Relaxed structures: amorphous SiO2/HfO2 with an oxide layer of 50% Ta and 50% Zr

Each slab has the added oxide between SiO2 below and HfO2 above. Learned potentials melted, quenched and relaxed it. DFT then relaxed only its middle, for up to 12 steps.

A slab (Hf24O114Si24Ta4Zr4), relaxed in r2SCAN:
170
Lattice="10.5 0 0 0 10.5 0 0 0 29" pbc="T T F"
O 3.506 0.895 5.014
O 6.03 0.002 5.141
O 8.492 1.073 5.242
O 0.724 1.404 5.165
O 3.828 8.836 5.453
Si 4.524 10.298 5.677
Si 2.151 1.126 5.897
Si 9.848 1.529 6.022
O 1.508 7.546 6.015
Si 7.138 0.727 6.087
O 4.62 3.964 6.126
O 7.426 4.479 6.071
O 1.972 4.996 6.223
O 9.909 5.659 6.305
O 9.697 3.078 6.428
Si 2.565 8.672 6.497
O 1.912 10.171 6.619
O 6.497 2.115 6.658
Si 6.124 3.7 6.729
Si 0.924 6.165 6.689
O 2.488 2.455 6.793
Si 3.104 3.962 6.794
Si 8.919 4.444 6.776
O 4.598 0.019 7.315
O 9.974 0.565 7.335
O 7.571 10.186 7.271
O 3.237 8.404 7.972
Si 8.942 10.105 8.153
O 6.092 4.233 8.273
O 3.309 4.565 8.259
O 0.801 6.593 8.258
O 8.658 4.427 8.395
O 9.435 8.549 8.387
Si 4.135 9.627 8.6
O 0.756 3.921 9.101
Si 10.37 7.5 9.242
Si 7.318 4.252 9.332
O 5.485 9.07 9.294
Si 2.359 4.113 9.517
O 3.438 0.177 9.624
O 8.749 0.201 9.615
O 9.769 6.226 10.081
O 2.925 2.75 10.164
O 7.438 2.933 10.266
Si 0.304 4.976 10.317
O 6.957 5.405 10.383
O 0.636 8.284 10.438
O 1.932 5.28 10.608
Si 3.656 1.414 10.677
O 5.211 1.824 10.876
Si 5.525 8.677 10.854
Si 9.104 0.499 11.146
O 6.853 7.827 11.13
O 4.054 8.034 11.227
O 10.225 1.648 11.251
Si 6.675 2.131 11.464
O 10.127 4.23 11.56
Si 6.879 6.306 11.694
O 7.688 0.903 11.817
O 9.656 9.727 11.948
O 5.397 9.901 11.923
Si 0.321 8.619 12.011
O 3.046 0.802 12.061
Si 10.49 2.85 12.307
O 5.535 6.089 12.576
O 1.76 9.04 12.618
Ta 3.642 9.361 12.605
O 8.121 6.087 12.681
O 1.443 2.838 12.941
O 6.603 2.837 12.945
O 10.225 7.52 13.057
O 9.343 2.713 13.467
Si 8.79 7.14 13.714
Si 4.822 6.459 13.976
O 4.208 7.995 14.003
O 7.778 8.381 13.993
Zr 2.174 1.404 14.151
O 3.796 10.481 14.231
O 0.4 0.616 14.288
O 3.664 5.39 14.276
Ta 7.805 2.398 14.415
O 7.078 0.717 14.871
O 5.891 6.223 15.224
O 8.849 6.385 15.174
O 7.496 3.953 15.342
O 2.403 2.912 15.597
Zr 7.306 9.426 15.603
Zr 3.806 4.174 15.827
Hf 3.542 9.346 15.913
O 2.124 0.31 16.097
O 9.168 1.909 16.133
Hf 0.084 0.321 16.21
Ta 7.451 5.629 16.245
O 5.252 2.904 16.262
O 2.231 8.023 16.308
O 5.515 8.825 16.292
O 9.204 9.285 16.282
O 7.388 7.241 17.506
O 8.588 4.867 17.633
O 6.165 4.833 17.712
O 0.522 1.621 17.863
O 3.538 4.384 17.855
Zr 9.287 2.896 17.967
O 0.417 9.557 18.03
O 3.79 9.586 17.996
O 7.303 9.725 18.023
O 3.844 1.862 18.147
O 7.259 2.243 18.137
O 0.491 4.147 18.094
O 0.229 7.045 18.052
Ta 5.506 2.95 18.196
O 3.912 7.092 18.161
Hf 2.027 8.049 18.309
Hf 5.593 8.242 18.343
Hf 9.143 8.302 18.255
Hf 2.089 2.896 18.428
Hf 7.373 5.431 19.446
O 9.169 1.455 19.543
Hf 0.175 5.571 19.496
Hf 3.877 5.602 19.541
Hf 0.391 0.308 19.605
Hf 3.832 0.34 19.585
Hf 7.361 0.489 19.57
O 5.587 1.461 19.721
O 2.029 6.54 19.718
O 5.782 6.692 19.722
O 8.893 6.743 19.674
O 2.071 1.429 19.872
O 5.482 4.07 19.922
O 2.221 4.072 20.037
O 9.035 4.129 19.986
O 2.096 9.37 19.995
O 5.542 9.439 19.987
O 9.119 9.434 19.962
O 0.337 0.025 21.649
O 0.339 5.274 21.645
O 3.824 5.275 21.645
O 7.328 5.274 21.641
O 3.832 0.023 21.653
O 7.336 0.024 21.655
O 0.338 2.748 21.848
O 3.835 2.747 21.846
O 7.34 2.749 21.843
O 0.332 7.999 21.841
O 3.831 7.998 21.846
O 7.333 7.998 21.838
Hf 2.086 3.865 22.134
Hf 5.585 3.864 22.127
Hf 9.089 3.863 22.13
Hf 2.082 9.116 22.134
Hf 5.583 9.116 22.137
Hf 9.084 9.116 22.133
Hf 0.338 1.276 23.237
Hf 3.837 1.278 23.237
Hf 7.338 1.281 23.237
Hf 0.332 6.53 23.23
Hf 3.829 6.526 23.231
Hf 7.331 6.528 23.226
O 2.082 5.236 23.607
O 5.579 5.235 23.596
O 9.082 5.237 23.597
O 2.084 10.485 23.609
O 5.586 10.485 23.61
O 9.091 10.485 23.607
O 2.088 2.427 23.664
O 5.589 2.428 23.656
O 9.087 2.428 23.663
O 2.078 7.678 23.66
O 5.583 7.675 23.659
O 9.079 7.678 23.657

A slab (Hf24O114Si24Ta4Zr4), relaxed in r2SCAN:
170
Lattice="10.5 0 0 0 10.5 0 0 0 29" pbc="T T F"
O 3.889 1.062 5.137
O 4.682 3.587 5.053
O 5.248 6.187 5.13
O 7.399 4.626 5.165
O 4.439 8.883 5.227
O 2.062 2.992 5.49
Si 5.783 4.693 5.548
O 0.279 1.008 5.57
O 9.86 3.636 5.741
Si 3.622 2.554 5.776
O 8.658 9.953 5.826
O 9.553 6.292 5.899
Si 5.192 7.603 5.925
Si 4.602 10.347 5.934
O 6.201 0.14 6.102
Si 0.587 2.57 6.062
Si 8.778 4.847 6.065
O 6.732 8.081 6.202
O 0.325 8.695 6.337
Si 10.162 10.208 6.367
Si 7.301 9.563 6.605
Si 10.303 7.266 6.991
O 5.727 4.439 7.141
O 4.367 7.405 7.296
O 3.867 2.398 7.396
O 4.069 10.345 7.48
O 8.222 4.952 7.612
O 1.017 6.368 7.607
O 0.714 2.523 7.677
O 10.142 0.188 7.921
O 9.318 7.638 8.235
O 7.586 9.566 8.207
Si 6.739 4.906 8.298
Si 4.22 1.172 8.422
Si 10.347 1.604 8.688
Si 4.479 6.776 8.769
O 3.231 5.741 8.899
O 5.988 6.193 8.909
O 8.96 2.337 9.046
O 5.662 1.021 9.133
Si 1.696 6.27 9.077
Si 8.523 8.706 9.229
O 3.198 1.765 9.612
O 6.928 3.905 9.562
O 1.812 7.821 9.63
O 0.565 1.108 10.065
O 4.4 7.726 10.06
O 3.248 9.98 10.139
Si 8.036 2.947 10.241
O 0.908 5.438 10.197
O 9.137 9.89 10.194
O 7.777 7.804 10.362
Si 3.031 8.448 10.457
Si 6.042 0.796 10.705
Si 3.301 0.888 10.967
O 7.293 1.732 11.014
Si 10.18 0.207 11.117
O 6.276 9.764 11.101
O 8.945 3.635 11.378
O 4.751 1.248 11.588
Si 6.988 8.419 11.656
Si 1.206 5.119 11.796
O 1.002 3.486 11.93
O 0.432 9.472 11.871
O 2.741 5.591 12.099
O 2.837 8.391 12.086
O 2.383 0.568 12.279
O 9.812 1.314 12.253
O 5.934 7.367 12.278
Si 10.028 2.95 12.419
Si 1.823 9.564 12.644
O 0.165 5.82 12.818
O 8.018 8.916 12.85
Zr 4.413 6.267 12.951
O 5.103 4.382 13.282
O 9.823 3.474 13.925
O 1.802 9.374 14.225
O 4.166 1.386 14.324
Ta 4.815 3.23 14.709
Hf 9.895 5.376 14.664
Ta 8.197 8.909 14.74
O 4.043 6.845 14.788
O 1.294 1.385 14.896
O 9.728 7.785 15.097
O 6.611 8.158 15.137
Ta 2.842 0.448 15.231
O 2.907 3.619 15.161
O 8.005 5.457 15.248
O 6.402 2.482 15.383
O 8.054 0.058 15.532
O 1.303 6.169 15.477
Zr 1.149 8.213 15.991
O 5.061 4.586 16.08
Hf 3.116 5.442 16.208
Hf 1.2 2.83 16.295
O 3.124 9.227 16.287
O 10.234 4.229 16.395
Hf 5.054 8.227 16.477
O 5.452 10.273 16.595
O 0.342 9.774 16.742
Hf 6.841 1.23 16.87
O 3.014 1.322 16.86
Zr 7.058 5.076 16.946
O 3.764 6.794 17.434
O 6.263 6.897 17.432
O 1.976 4.343 17.566
O 7.678 3.34 17.807
O 0.76 1.776 17.897
O 1.07 7.231 17.922
O 8.759 5.976 18.021
O 8.525 8.943 18.113
O 5.282 1.697 18.233
Hf 0.153 5.312 18.177
Hf 3.933 0.062 18.297
O 8.369 1.015 18.253
Hf 10.004 10.348 18.446
O 4.883 8.796 18.575
O 5.471 4.785 18.802
O 2.207 9.461 18.917
Hf 5.002 6.767 19.167
O 10.33 3.808 19.438
Zr 8.604 7.534 19.412
Hf 8.573 2.599 19.499
Hf 1.541 2.574 19.676
Hf 4.965 3.106 19.714
Ta 1.497 7.97 19.699
O 3.221 1.191 19.9
O 3.083 3.713 19.895
O 10.296 8.915 19.89
O 10.441 6.46 19.99
O 3.103 6.867 20.041
O 10.219 1.276 20.064
O 6.812 6.874 20.075
O 6.784 2.316 20.26
O 1.501 4.894 21.667
O 5 4.894 21.666
O 8.495 4.896 21.669
O 1.51 10.144 21.663
O 5.012 10.144 21.668
O 8.506 10.146 21.664
O 1.503 2.173 21.857
O 5.004 2.172 21.864
O 8.503 2.176 21.861
O 1.504 7.423 21.861
O 5.006 7.423 21.863
O 8.505 7.423 21.862
Hf 3.253 1.059 22.147
Hf 10.253 1.061 22.143
Hf 3.254 6.31 22.148
Hf 10.253 6.31 22.15
Hf 6.754 1.059 22.15
Hf 6.753 6.308 22.151
Hf 1.507 8.897 23.249
Hf 1.501 3.645 23.25
Hf 5 3.647 23.252
Hf 8.501 3.646 23.254
Hf 5.009 8.896 23.253
Hf 8.507 8.897 23.251
O 3.249 4.944 23.625
O 6.744 4.941 23.628
O 10.246 4.941 23.624
O 3.259 10.195 23.624
O 6.76 10.193 23.626
O 10.256 10.192 23.616
O 3.248 2.501 23.673
O 6.752 2.499 23.678
O 10.253 2.498 23.674
O 6.758 7.749 23.678
O 3.256 7.753 23.673
O 10.258 7.75 23.677

A slab (Hf24O114Si24Ta4Zr4), relaxed in r2SCAN:
170
Lattice="10.5 0 0 0 10.5 0 0 0 30" pbc="T T F"
O 6.951 3.549 5.482
O 6.337 0.711 5.552
O 8.089 6.135 5.808
O 4.456 2.57 5.853
O 9.718 8.455 5.865
Si 6.037 2.273 5.994
O 7.079 8.586 6.034
O 1.895 8.942 6.016
O 0.237 0.528 6.159
Si 8.378 7.651 6.4
O 2.039 2.406 6.489
Si 7.242 4.876 6.454
O 3.613 6.975 6.544
Si 0.393 9.435 6.458
O 4.548 9.423 6.524
Si 6.135 9.835 6.473
O 5.799 5.492 6.848
Si 3.227 8.515 6.871
O 9.952 2.892 6.98
Si 0.662 1.818 7.065
Si 3.451 2.865 7.108
O 3.433 4.455 7.39
Si 4.321 5.8 7.414
O 6.229 2.314 7.591
O 8.01 4.345 7.799
O 8.595 7.397 7.987
O 6.647 10.227 7.971
O 0.296 9.447 8.071
Si 8.977 3.139 8.263
O 2.76 8.645 8.445
O 3.767 2.085 8.526
Si 6.831 1.205 8.592
O 0.946 1.65 8.676
O 8.358 1.677 8.694
O 4.397 6.359 8.911
Si 1.286 8.733 9.133
O 0.512 7.299 9.309
Si 9.353 7.32 9.401
O 9.823 3.481 9.594
O 5.967 1.415 9.932
Si 4.604 2.31 9.906
Si 0.361 2.314 10.047
O 4.977 3.89 9.981
O 8.847 5.979 10.156
Si 4.399 5.387 10.265
O 8.897 8.557 10.394
O 1.433 9.561 10.494
O 2.836 5.26 10.584
O 10.242 1.088 10.899
O 1.417 3.11 10.97
O 3.762 1.76 11.158
Si 1.737 4.585 11.523
O 0.528 5.631 11.515
Si 9.423 5.666 11.641
O 5.16 5.909 11.592
Si 0.638 10.437 11.605
Si 8.947 8.574 12.027
O 1.688 0.708 12.532
Si 3.265 1.047 12.506
O 8.904 4.487 12.547
O 9.094 7.036 12.533
O 10.241 9.441 12.489
O 3.958 10.104 12.701
O 7.723 9.258 12.812
O 2.231 4.572 13.073
Si 5.352 6.323 13.163
O 2.514 7.738 13.183
O 5.171 7.935 13.158
Si 3.82 8.731 13.535
O 3.515 2.081 13.728
O 6.732 5.881 13.807
O 4.207 5.795 14.239
Ta 2.112 6.153 14.15
Zr 8.506 5.249 14.436
O 0.27 5.974 14.606
Ta 7.694 10 14.591
O 8.728 0.988 14.779
O 0.85 2.774 15.048
O 3.658 8.951 15.111
O 6 10.384 15.12
O 8.227 3.545 15.234
Ta 2.623 2.314 15.378
O 1.976 0.567 15.781
O 8.146 8.846 15.936
Hf 9.639 2.387 16.046
O 2.475 6.299 15.995
O 0.52 8.31 16.212
O 8.346 6.23 16.274
O 4.391 1.446 16.351
O 3.107 3.833 16.358
Zr 4.586 5.718 16.488
Zr 4.687 9.734 16.596
O 5.689 3.973 16.684
O 5.572 7.522 16.668
O 10.095 4.377 16.847
Zr 0.341 6.277 16.795
O 10.011 0.535 17.035
Ta 1.014 9.905 16.951
Si 5.08 2.591 17.282
Hf 7.555 7.698 17.547
O 2.947 9.772 17.779
O 8.609 2.517 17.886
Hf 8.434 4.61 18.046
O 6.143 9.639 18.12
O 6.185 1.896 18.294
O 4.14 5.647 18.423
O 9.467 6.584 18.352
O 1.306 2.679 18.536
O 4.018 2.771 18.508
O 1.385 5.821 18.507
O 6.873 5.911 18.496
Hf 7.893 0.706 18.689
O 8.448 9.219 18.805
O 0.734 9.418 18.782
Hf 2.619 4.218 18.973
O 9.469 4.292 19.745
Hf 2.575 9.585 19.824
O 4.033 8.243 19.886
O 9.343 0.862 20.04
Hf 0.173 2.446 20.078
Hf 5.492 5.712 20.068
Hf 0.054 6.084 20.131
Hf 5.623 9.336 20.133
O 4.174 0.431 20.185
Hf 5.158 2.333 20.181
Hf 9.942 9.246 20.316
O 6.749 0.701 20.493
O 6.565 4.039 20.477
O 4.038 4.155 20.5
O 1.365 4.213 20.635
O 6.481 7.569 20.597
O 1.363 7.89 20.613
O 1.416 0.668 20.652
O 9.283 7.502 20.731
O 0.222 2.422 22.247
O 0.222 5.923 22.249
O 0.223 9.422 22.249
O 5.471 2.423 22.254
O 5.472 5.922 22.255
O 5.473 9.421 22.254
O 2.75 2.417 22.449
O 7.998 2.418 22.45
O 2.75 5.918 22.448
O 7.998 5.918 22.449
O 2.751 9.418 22.446
O 8 9.417 22.45
Hf 1.638 0.667 22.733
Hf 6.887 0.666 22.738
Hf 1.637 4.168 22.732
Hf 6.886 4.168 22.738
Hf 1.637 7.667 22.732
Hf 6.886 7.668 22.738
Hf 4.223 2.416 23.839
Hf 9.475 2.417 23.833
Hf 4.222 5.917 23.838
Hf 9.474 5.917 23.834
Hf 4.222 9.416 23.837
Hf 9.475 9.416 23.836
O 0.269 0.671 24.206
O 5.518 0.669 24.21
O 0.269 4.169 24.204
O 5.518 4.169 24.212
O 0.27 7.67 24.206
O 5.518 7.67 24.212
O 3.078 0.667 24.261
O 8.33 0.667 24.261
O 3.077 4.168 24.26
O 8.329 4.168 24.26
O 3.077 7.667 24.259
O 8.329 7.666 24.263

A slab (Hf24O114Si24Ta4Zr4), relaxed in r2SCAN:
170
Lattice="10.5 0 0 0 10.5 0 0 0 30" pbc="T T F"
O 7.549 8.555 5.406
O 10.416 8.448 5.542
O 9.002 6.321 5.587
O 5.518 10.246 5.75
O 6.22 2.295 5.937
Si 8.935 7.883 5.947
O 3.552 1.296 6.047
O 8.865 1.651 6.13
O 2.024 6.709 6.199
O 2.268 9.375 6.159
O 0.997 1.225 6.276
O 0.493 4.634 6.345
Si 5.123 1.172 6.427
O 8.237 4.099 6.397
Si 1.264 8.144 6.446
Si 6.49 9.203 6.484
Si 7.66 2.62 6.649
Si 9.44 5.14 6.615
Si 2.34 0.419 6.681
Si 10.136 1.412 7.1
Si 1.809 5.321 7.066
O 5.609 8.139 7.34
O 3.163 4.462 7.368
O 7.305 10.165 7.533
O 8.773 8.165 7.555
O 9.89 0.076 7.979
O 0.75 8.021 7.995
O 5.156 1.197 8.065
O 10.246 2.674 8.129
O 9.471 5.821 8.093
O 2.434 0.303 8.291
O 7.465 2.416 8.253
Si 8.641 9.618 8.257
O 1.423 5.681 8.619
O 5.323 3.706 8.765
Si 4.047 4.688 8.76
O 4.529 6.225 8.771
Si 0.167 6.698 8.791
Si 5.025 7.752 8.816
Si 6.013 2.256 8.962
O 3.753 8.69 9.232
Si 2.708 9.871 9.597
Si 10.148 2.934 9.701
O 8.387 9.102 9.797
O 1.162 9.548 9.872
O 6.063 8.05 10.011
O 9.584 4.383 10.118
O 3.31 4.306 10.165
O 9.137 1.839 10.314
O 1.144 2.853 10.255
O 10.427 7.278 10.313
O 6.377 1.622 10.412
O 7.788 6.276 10.365
Si 7.56 7.901 10.617
Si 0.602 8.609 11.033
Si 2.1 3.833 11.116
Si 8.409 4.963 11.068
O 3.211 10.323 11.143
Si 7.766 2.05 11.17
O 7.485 3.648 11.386
O 2.013 8.092 11.732
O 1.34 5.072 11.831
O 10.182 9.66 11.867
O 7.828 8.122 12.198
Si 3.047 9.2 12.339
O 8.144 1.093 12.42
O 2.485 2.873 12.38
O 8.986 5.369 12.507
Si 9.556 0.33 12.833
O 4.535 8.642 12.795
O 0.202 1.489 13.044
Zr 0.21 5.535 13.367
O 0.173 7.54 13.485
Si 1.481 2.352 13.55
O 2.397 9.456 13.833
Zr 8.666 8.077 14.051
O 9.144 10.008 14.151
O 0.879 3.687 14.377
O 2.413 1.572 14.567
Ta 4.997 8.692 14.646
O 6.746 8.18 14.843
O 9.046 6.101 15
O 1.56 6.056 15.076
Zr 1.469 8.14 15.08
O 4.759 10.346 15.369
O 3.781 7.645 15.636
O 10.15 8.366 15.91
Hf 3.734 1.511 15.985
O 6.54 5.221 16.141
O 5.417 2.465 16.24
Ta 1.48 4.558 16.233
O 3.131 3.639 16.404
Hf 8.415 5.349 16.641
O 10.246 4.312 16.956
Hf 5.295 4.144 17.185
O 1.804 8.369 17.162
O 2.559 1.048 17.462
O 5.809 8.213 17.622
O 2.035 5.676 17.659
O 8.604 6.967 17.843
Zr 3.678 7.766 17.824
Hf 10.378 8.298 17.919
O 8.722 9.552 18.111
O 7.171 3.759 18.186
O 4.682 5.899 18.377
Ta 7.234 8.333 18.739
O 10.135 1.679 18.759
O 3.898 9.496 18.812
O 4.926 3.113 19.038
Hf 1.557 0.979 19.096
O 0.502 9.741 19.263
O 0.162 6.776 19.355
O 1.738 3.164 19.609
Hf 1.793 5.499 19.629
O 6.784 9.991 19.65
O 2.974 7.159 19.75
Ta 6.818 3.198 19.942
O 6.99 6.74 19.851
Hf 9.133 10.497 19.935
O 8.173 1.856 20.321
Hf 10.03 2.988 20.336
O 8.402 4.397 20.323
Hf 4.824 6.346 20.37
O 8.852 8.419 20.407
Hf 4.82 10.16 20.374
O 3.091 0.986 20.471
Hf 9.026 6.404 20.502
Hf 3.719 2.908 20.604
O 3.312 4.891 20.799
O 5.595 1.628 20.92
O 0.262 1.227 21.039
O 5.84 4.573 20.979
O 0.291 4.883 20.97
O 5.269 8.277 20.992
O 4.372 3.051 22.6
O 9.624 3.054 22.59
O 4.373 6.548 22.599
O 9.624 6.547 22.589
O 4.377 10.048 22.598
O 9.628 10.046 22.589
O 1.652 3.043 22.791
O 6.899 3.047 22.795
O 1.652 6.543 22.794
O 6.901 6.545 22.795
O 1.654 10.043 22.788
O 6.902 10.046 22.79
Hf 0.542 1.292 23.074
Hf 5.789 1.295 23.083
Hf 0.538 4.793 23.077
Hf 5.787 4.797 23.085
Hf 0.541 8.292 23.074
Hf 5.79 8.296 23.083
Hf 3.122 3.042 24.184
Hf 8.377 3.046 24.177
Hf 3.124 6.542 24.184
Hf 8.378 6.544 24.178
Hf 3.124 10.042 24.181
Hf 8.378 10.044 24.175
O 9.672 1.298 24.544
O 9.672 8.294 24.546
O 1.977 1.291 24.605
O 4.42 1.296 24.555
O 7.232 1.295 24.605
O 1.976 4.79 24.607
O 4.417 4.797 24.558
O 7.23 4.795 24.608
O 9.67 4.798 24.551
O 1.977 8.294 24.605
O 4.419 8.295 24.555
O 7.231 8.297 24.606

A slab (Hf24O114Si24Ta4Zr4), relaxed in r2SCAN:
170
Lattice="10.5 0 0 0 10.5 0 0 0 30" pbc="T T F"
O 6.747 2.186 5.548
O 5.884 4.93 5.462
O 7.482 9.965 5.614
O 4.007 6.961 5.747
O 6.456 7.503 5.76
O 4.28 2.982 5.911
O 2.395 1.121 6.03
O 2.08 8.963 5.955
Si 5.82 3.424 6.118
O 1.711 3.65 6.114
O 1.597 6.34 6.084
Si 5.43 6.338 6.19
Si 7.099 0.85 6.415
Si 2.645 7.499 6.436
Si 7.484 8.54 6.426
O 9.919 5.189 6.534
O 8.898 7.745 6.473
Si 2.865 2.581 6.551
Si 1.023 4.974 6.726
Si 1.762 10.338 6.785
O 0.201 0.15 7.115
O 5.765 0.5 7.314
O 8.332 1.097 7.435
Si 9.241 6.435 7.363
O 6.34 3.605 7.659
O 5.428 6.012 7.805
O 2.886 7.628 8.041
O 7.07 8.876 7.974
O 7.943 5.783 8.055
Si 9.657 0.679 8.245
O 3.097 2.569 8.151
O 2.472 10.2 8.229
O 1.308 4.886 8.328
Si 6.574 5.019 8.442
O 10.321 6.966 8.484
Si 6.027 9.979 8.565
O 10.076 2.051 9.039
Si 3.154 8.936 8.963
O 4.735 9.194 9.093
Si 0.417 5.694 9.439
O 9.51 10.285 9.614
O 6.67 0.269 9.787
Si 3.156 2.596 9.768
O 6.569 4.824 10.032
O 10.027 4.455 10.102
O 4.353 3.602 10.151
Si 0.105 2.926 10.258
O 1.718 3.042 10.359
O 2.413 8.836 10.363
O 3.572 1.221 10.553
O 1.077 6.359 10.733
Si 5.746 3.772 10.955
Si 9.672 0.354 11.169
O 6.666 2.45 11.161
Si 6.751 0.833 11.286
O 10.086 1.927 11.445
Si 1.851 9.282 11.8
O 0.361 9.933 11.792
O 8.179 0.257 11.879
Si 3.938 0.896 12.132
O 5.484 0.338 12.164
O 3.015 5.506 12.174
Si 1.666 6.372 12.232
O 5.407 4.358 12.409
O 1.879 7.92 12.641
O 2.94 10.194 12.558
O 3.732 2.13 13.123
Si 4.201 5.09 13.192
O 0.719 5.942 13.487
O 4.902 6.459 13.709
O 9.781 8.155 14.278
O 3.579 4.325 14.465
Si 0.392 7.048 14.648
O 2.048 0.936 14.831
O 9.585 0.733 14.897
O 7.132 7.892 14.982
Ta 3.359 2.498 15.073
Zr 8.455 9.474 15.107
O 1.069 3.185 15.207
O 4.373 0.675 15.313
Ta 5.564 7.04 15.352
O 1.593 7.978 15.356
O 6.883 0.036 15.773
O 4.319 8.268 15.839
Zr 2.962 9.788 15.816
Ta 0.452 1.405 15.902
O 5.109 2.785 15.959
O 10.385 6.255 16.027
O 5.708 5.641 16.551
O 1.083 10.137 16.727
Ta 5.691 0.936 16.87
Zr 0.834 4.394 16.936
O 9.109 9.152 16.943
O 2.636 2.59 16.96
O 2.199 5.875 17.111
Zr 0.442 8.139 17.147
O 7.175 2.31 17.293
O 10.197 2.501 17.263
Hf 5.767 3.908 17.635
O 3.925 10.257 17.568
O 5.026 2.106 18.449
O 6.545 10.456 18.477
O 9.8 4.616 18.59
O 7.32 4.47 18.704
O 1.773 8.136 18.703
Hf 8.565 2.702 18.793
O 1.726 4.131 18.844
O 9.765 7.561 18.756
O 7.212 7.683 18.799
O 9.25 0.759 18.938
O 4.263 4.437 18.89
Hf 3.023 5.984 18.897
O 1.723 0.795 19.006
Hf 3.026 2.451 19.042
Hf 8.376 9.452 18.977
O 4.301 7.457 19.262
Hf 8.38 6.059 19.356
Hf 3.239 9.682 19.465
O 3.897 1.036 20.205
Hf 5.9 0.777 20.321
Hf 0.329 0.81 20.4
O 7.253 2.223 20.427
O 9.889 2.662 20.435
Hf 5.939 7.835 20.394
Hf 0.51 4.308 20.458
Hf 0.537 7.786 20.457
O 9.866 9.441 20.465
O 1.956 6.09 20.677
O 4.765 9.445 20.701
O 9.863 6.048 20.783
O 7.238 9.54 20.776
O 1.923 2.68 20.873
O 7.125 6.206 20.892
O 1.846 9.469 20.92
O 0.748 0.809 22.517
O 5.999 0.806 22.519
O 0.744 4.296 22.527
O 5.995 4.296 22.521
O 0.746 7.795 22.517
O 5.997 7.796 22.515
O 3.273 0.799 22.708
O 8.523 0.802 22.715
O 3.269 4.295 22.721
O 8.52 4.299 22.724
O 3.269 7.793 22.705
O 8.52 7.801 22.712
Hf 2.153 2.546 23.007
Hf 7.404 2.55 23.009
Hf 2.152 6.043 23.006
Hf 7.405 6.049 23.004
Hf 2.157 9.547 22.994
Hf 7.407 9.551 23.002
Hf 4.739 0.796 24.098
Hf 9.992 0.8 24.102
Hf 4.74 4.294 24.104
Hf 9.988 4.298 24.11
Hf 4.737 7.793 24.094
Hf 9.989 7.799 24.099
O 0.78 2.546 24.481
O 3.589 2.542 24.533
O 6.029 2.548 24.478
O 8.841 2.549 24.538
O 3.59 6.049 24.53
O 6.028 6.048 24.47
O 0.779 6.051 24.478
O 8.839 6.054 24.532
O 3.59 9.544 24.519
O 6.028 9.547 24.466
O 8.841 9.55 24.53
O 0.78 9.551 24.461
